Relaxed point defects in Hf5Ge4 (Pnma)

Each is one defect in a periodic cell, named by the atoms that it adds and removes. Nearby atoms may have rearranged, and its site needn't be the most stable one. Unless it was free, the lattice is the bulk crystal's, which may come from another functional.

One interstitial S atom (Ge32Hf40S), relaxed in r2SCAN with the lattice free:
73
Lattice="7.0098 -0.0381 7.0789 -6.8262 -13.4308 -0.1097 13.7203 26.7114 -14.0055" pbc="T T T"
Hf 10.449 18.73 -12.838
Hf 11.378 21.62 -11.788
Ge 8.911 16.883 -11.448
Ge 13.481 23.369 -11.405
Ge 9.108 12.789 -10.868
Hf 11.55 16.703 -10.494
Ge 11.676 19.469 -10.293
Hf 6.896 12.012 -9.436
Hf 9.281 15.003 -9.339
Hf 13.745 21.258 -9.289
Hf 10.363 12.011 -8.347
Hf 12.654 15.012 -8.211
Hf 12.778 18.368 -8.163
Ge 8.281 9.932 -8.148
Ge 10.613 16.729 -7.749
Ge 8.202 13.864 -7.247
Ge 15.206 19.481 -7.24
Hf 5.729 9.924 -7.119
Hf 15.047 16.691 -6.944
Ge 5.57 7.136 -6.835
Ge 12.558 12.734 -6.841
Ge 10.166 9.878 -6.321
Hf 8.005 8.238 -5.906
Ge 12.492 16.676 -5.915
Hf 3.553 5.342 -5.787
Hf 8.147 11.6 -5.841
Hf 10.4 14.605 -5.733
Hf 7.041 5.344 -4.774
Hf 4.488 8.313 -4.708
Hf 11.499 11.599 -4.733
Hf 13.935 14.608 -4.656
Ge 2.176 3.258 -4.51
Ge 6.589 10.001 -4.346
Ge 2.27 -0.64 -3.796
Ge 9.106 7.136 -3.775
Hf 9.235 9.904 -3.567
Hf 4.688 3.247 -3.479
Ge 4.825 6.107 -3.273
Ge 11.728 13.824 -3.272
Ge 7.289 3.216 -2.656
Ge 11.873 9.727 -2.62
Hf -0.053 -1.27 -2.355
Hf 9.394 4.981 -2.28
Hf 6.854 7.932 -2.284
Hf 2.423 1.53 -2.212
Hf 3.704 -1.757 -1.582
Ge 1.394 -3.394 -1.159
Hf 5.944 4.99 -1.161
Hf 10.324 7.901 -1.229
Hf 5.776 1.497 -1.081
Ge 3.763 3.44 -0.764
S 3.594 0.196 -0.3
Ge 8.325 6.095 -0.176
Hf -1.141 -3.334 -0.119
Ge 0.945 0.708 -0.125
Ge -1.264 -6.199 0.11
Ge 6.11 -0.855 0.066
Hf 8.198 3.221 0.057
Ge 3.282 -3.457 0.714
Hf 1.127 -5.093 1.087
Hf 1.208 -1.645 1.053
Ge 5.663 3.282 1.099
Hf 3.364 1.653 1.525
Hf 0.213 -8.048 2.217
Hf 4.675 -1.645 2.202
Hf 7.103 1.145 2.29
Ge 2.232 -6.2 3.2
Hf 2.364 -3.355 3.43
Ge 4.796 0.541 3.748
Ge 0.479 -10.112 4.285
Ge 4.884 -3.358 4.449
Hf 2.556 -8.397 4.63
Hf 3.506 -5.44 5.717
